Relaxed crystal structures

MgRu2O8 (P1), relaxed in r2SCAN+rVV10:
{"group": "P1", "cell": {"a": 5.469, "b": 5.582, "c": 6.895, "alpha": 70.52, "beta": 71.94, "gamma": 66.83}, "sites": [["Mg", "1a", 0, 0, 0], ["Ru", "1a", 0.3106, 0.2662, 0.4925], ["Ru", "1a", 0.6882, 0.6616, 0.0803], ["O", "1a", 0.0454, 0.2652, 0.7075], ["O", "1a", 0.2425, 0.1872, 0.3036], ["O", "1a", 0.3543, 0.5748, 0.4055], ["O", "1a", 0.3853, 0.8604, -0.006], ["O", "1a", 0.5907, 1.0337, 0.5729], ["O", "1a", 0.7876, 0.7738, 0.2446], ["O", "1a", 0.7774, 0.3128, 0.1208], ["O", "1a", 0.9306, 0.7642, 0.8615]]}

MgPd3O6 (Cmmm), relaxed in r2SCAN+rVV10:
{"group": "Cmmm", "cell": {"a": 7.068, "b": 9.849, "c": 3.118}, "sites": [["Mg", "2b", 0.5, 0, 0], ["Pd", "2a", 0, 0, 0], ["Pd", "4f", 0.25, 0.25, 0.5], ["O", "4j", 0, 0.3507, 0.5], ["O", "8p", 0.211, 0.1263, 0]]}

MgPd3O7 (R-3), relaxed in r2SCAN+rVV10:
{"group": "R-3", "cell": {"a": 7.975, "c": 14.053}, "sites": [["Mg", "6c", 0, 0, 0.1205], ["Pd", "18f", 0.4255, 0.1411, -0.0007], ["O", "18f", 0.2545, 0.2037, 0.0753], ["O", "18f", 0.0938, 0.4745, 0.0715], ["O", "6c", 0, 0, 0.261]]}

Mg2Pd3O8 (C2/m), relaxed in r2SCAN+rVV10:
{"group": "C2/m", "cell": {"a": 9.699, "b": 5.909, "c": 5.159, "beta": 101.05}, "sites": [["Mg", "4i", 0.2061, 0.5, 0.5854], ["Pd", "2c", 0, 0, 0.5], ["Pd", "4g", 0, 0.252, 0], ["O", "8j", 0.1225, 0.2287, 0.3616], ["O", "4i", 0.1076, 0, 0.8685], ["O", "4i", 0.1084, 0.5, 0.8845]]}

Ca2Pd3O8 (C2/m), no spin, relaxed in r2SCAN+rVV10:
{"group": "C2/m", "cell": {"a": 11.026, "b": 6.113, "c": 5.176, "beta": 109.98}, "sites": [["Ca", "4i", 0.2212, 0.5, 0.6583], ["Pd", "2c", 0, 0, 0.5], ["Pd", "4g", 0, 0.2539, 0], ["O", "8j", 0.108, 0.2238, 0.3966], ["O", "4i", 0.0998, 0, 0.9074], ["O", "4i", 0.1047, 0.5, 0.947]]}

Mg2PdO4 (Cmmm), relaxed in r2SCAN+rVV10:
{"group": "Cmmm", "cell": {"a": 5.915, "b": 8.445, "c": 2.99}, "sites": [["Pd", "2a", 0, 0, 0], ["Mg", "4f", 0.25, 0.25, 0.5], ["O", "4h", 0.2244, 0, 0.5], ["O", "4i", 0, 0.2374, 0]]}

MgPdO3 (C2/m), relaxed in r2SCAN+rVV10:
{"group": "C2/m", "cell": {"a": 5.243, "b": 8.805, "c": 5.172, "beta": 110.52}, "sites": [["Mg", "2b", 0, 0.5, 0], ["Mg", "2c", 0, 0, 0.5], ["Pd", "4g", 0, 0.1701, 0], ["O", "4i", 0.2177, 0, 0.2256], ["O", "8j", 0.2525, 0.3373, 0.2184]]}

MgPdO3 (P21/c), relaxed in r2SCAN+rVV10:
{"group": "P2_1/n", "cell": {"a": 5.148, "b": 5.275, "c": 7.364, "beta": 89.89}, "sites": [["Pd", "4e", 0.7502, 0.041, 0.1011], ["Mg", "4e", 0.7491, 0.4738, 0.8824], ["O", "4e", 0.601, 0.1179, 0.8549], ["O", "4e", 0.6123, 0.3951, 0.161], ["O", "4e", 0.0522, 0.2432, 0.0074]]}

MgPdO3 (R3c), relaxed in r2SCAN+rVV10:
{"group": "R3c", "cell": {"a": 5.105, "c": 13.617}, "sites": [["Mg", "6a", 0, 0, 0], ["Pd", "6a", 0, 0, 0.2025], ["O", "18b", 0.0363, 0.363, 0.2721]]}
